Relaxed surfaces of Sc5GaTe4 (I4/m)

Miller indices refer to the conventional cell with roughly a = 9.2 Å, c = 5.8 Å. A slab's termination, or an adsorbate's site, needn't be the most stable one. Unless it was free, the lattice is the bulk crystal's, which may come from another functional.

A (310) slab (4 Ga, 20 Sc and 16 Te atoms), relaxed in r2SCAN+rVV10:
40
Lattice="5.7818 0 0 2.8909 14.5461 0 0 0 24.1144" pbc="T T F"
Te 5.782 0.053 7.387
Te 2.891 2.913 7.42
Te 5.782 11.58 7.441
Ga 5.782 5.79 7.623
Te 2.891 8.765 7.592
Sc 5.782 3.085 7.92
Sc 2.891 5.819 7.892
Sc 5.782 8.451 7.918
Sc 2.891 11.729 7.987
Sc 5.782 14.542 8.072
Sc 5.782 5.825 10.268
Sc 2.891 2.706 10.425
Sc 5.782 11.906 10.427
Sc 2.891 14.543 10.417
Ga 2.891 0.024 10.672
Te 2.891 5.745 10.731
Sc 2.891 8.671 10.7
Te 5.782 8.814 10.728
Te 5.782 2.906 10.781
Te 2.891 11.592 10.763
Te 5.782 5.821 13.333
Sc 2.891 0.057 13.414
Te 2.891 2.983 13.384
Ga 2.891 8.704 13.443
Te 5.782 11.682 13.351
Te 2.891 14.46 13.386
Sc 2.891 6.022 13.689
Sc 5.782 8.731 13.698
Sc 2.891 11.368 13.687
Sc 5.782 2.902 13.846
Sc 2.891 8.731 16.043
Sc 5.782 11.545 16.127
Sc 5.782 0.277 16.196
Sc 2.891 2.908 16.223
Sc 5.782 5.642 16.194
Ga 5.782 2.938 16.491
Te 5.782 14.508 16.522
Te 2.891 5.814 16.694
Te 5.782 8.675 16.727
Te 2.891 11.694 16.673

A (110) slab (2 Ga, 10 Sc and 8 Te atoms), relaxed in r2SCAN+rVV10:
20
Lattice="5.7818 0 0 2.8909 6.5052 0 0 0 26.5726" pbc="T T F"
Te 5.782 1.455 7.299
Sc 2.891 1.362 7.865
Te 2.891 4.046 8.601
Sc 5.782 3.945 8.978
Sc 5.782 0.079 9.971
Ga 5.782 6.452 10.026
Sc 2.891 2.393 11.174
Te 5.782 2.584 11.478
Sc 5.782 5.367 12.466
Te 2.891 5.125 12.581
Te 2.891 1.38 13.992
Sc 5.782 1.138 14.106
Te 5.782 3.921 15.095
Sc 2.891 4.112 15.398
Ga 5.782 0.053 16.546
Sc 5.782 6.426 16.602
Sc 5.782 2.56 17.595
Te 2.891 2.459 17.972
Sc 2.891 5.143 18.708
Te 5.782 5.05 19.274

A (112) slab (4 Ga, 20 Sc and 16 Te atoms), relaxed in r2SCAN+rVV10:
40
Lattice="7.1186 0 0 0 13.0104 0 0 0 26.0105" pbc="T T F"
Te 5.101 1.159 7.276
Te 0.088 9.054 8.291
Sc 6.346 11.824 8.341
Sc 0.193 2.115 8.767
Ga 1.411 12.884 9.179
Te 2.407 3.996 9.299
Sc 1.18 6.659 9.528
Sc 3.607 1.226 9.812
Sc 2.221 10.407 9.782
Te 3.685 7.845 9.913
Te 4.747 11.628 10.66
Sc 4.702 5.32 10.874
Sc 6.132 8.948 11.088
Te 5.879 2.634 11.168
Sc 0.041 12.98 11.695
Ga 6.982 6.481 11.781
Sc 1.114 4.141 12.049
Te 1.254 10.423 12.407
Te 2.438 1.402 12.577
Sc 2.181 7.646 12.568
Te 3.507 5.104 13.433
Sc 3.763 11.87 13.443
Te 4.69 9.093 13.604
Sc 4.83 2.365 13.961
Ga 6.081 0.024 14.229
Sc 5.904 6.536 14.315
Te 0.066 3.872 14.842
Sc 6.931 10.568 14.922
Sc 1.242 1.186 15.137
Te 1.198 7.888 15.351
Te 2.259 11.671 16.097
Sc 2.338 5.279 16.198
Sc 3.723 9.109 16.228
Sc 4.765 12.856 16.483
Te 3.538 2.509 16.711
Ga 4.534 6.631 16.832
Sc 5.752 4.391 17.244
Sc 6.717 7.691 17.669
Te 5.857 10.462 17.719
Te 0.844 5.346 18.734

A (100) slab (3 Ga, 15 Sc and 12 Te atoms), relaxed in r2SCAN+rVV10 with the first 10 atoms held:
30
Lattice="5.7818 0 0 0 9.1998 0 0 0 27.772" pbc="T T F"
Sc 2.891 2.52 12.05
Te 0 2.801 12.068
Sc 0 0 12.921
Ga 2.891 0 12.921
Te 0 6.399 13.775
Sc 2.891 6.68 13.793
Te 2.891 3.747 14.721
Sc 0 3.728 15.002
Sc 2.891 0.872 15.441
Te 0 0.853 15.722
Te 2.891 7.313 7.299
Sc 0 6.946 7.648
Ga 0 4.474 8.32
Sc 2.891 4.638 8.472
Te 2.891 1.808 9.076
Sc 0 2.048 9.357
Te 0 8.349 10.115
Sc 2.891 8.353 10.304
Sc 0 5.437 10.812
Te 2.891 5.48 11.174
Te 2.891 7.354 16.539
Sc 0 7.181 16.771
Ga 0 4.594 17.525
Sc 2.891 4.601 17.627
Sc 0 2.05 18.26
Te 2.891 1.809 18.488
Sc 2.891 8.158 19.19
Te 0 8.549 19.579
Sc 0 5.724 19.854
Te 2.891 5.561 20.493

A (130) slab (4 Ga, 20 Sc and 16 Te atoms), relaxed in r2SCAN+rVV10 with the first 17 atoms held:
40
Lattice="5.7818 0 0 2.8909 14.5461 0 0 0 27.7099" pbc="T T F"
Te 5.782 1.695 11.532
Sc 2.891 5.818 12.054
Ga 5.782 5.818 12.054
Te 5.782 9.942 12.576
Sc 2.891 10.013 12.849
Sc 2.891 13.751 13.34
Te 5.782 14.024 13.268
Te 2.891 3.431 13.749
Sc 5.782 3.704 13.678
Sc 5.782 7.442 14.169
Te 2.891 7.514 14.441
Ga 2.891 11.637 14.964
Sc 5.782 11.637 14.964
Te 5.782 1.214 15.486
Sc 2.891 1.286 15.758
Sc 2.891 5.024 16.249
Te 5.782 5.296 16.178
Te 5.782 2.38 7.361
Sc 2.891 2.1 7.818
Ga 5.782 14.437 9.15
Sc 5.782 0.08 9.222
Te 2.891 4.243 9.625
Sc 5.782 4.049 9.959
Te 2.891 8.215 10.275
Sc 5.782 7.931 10.61
Te 2.891 12.149 10.767
Sc 5.782 12.475 10.928
Sc 2.891 1.626 11.207
Sc 2.891 9.441 16.473
Te 5.782 9.306 16.748
Sc 2.891 13.419 17.059
Te 5.782 13.232 17.362
Ga 2.891 2.927 17.856
Sc 5.782 2.901 17.982
Sc 5.782 6.884 18.416
Te 2.891 7.29 18.576
Sc 2.891 0.754 19.231
Te 5.782 0.425 19.676
Sc 2.891 4.701 19.732
Te 5.782 4.737 20.388
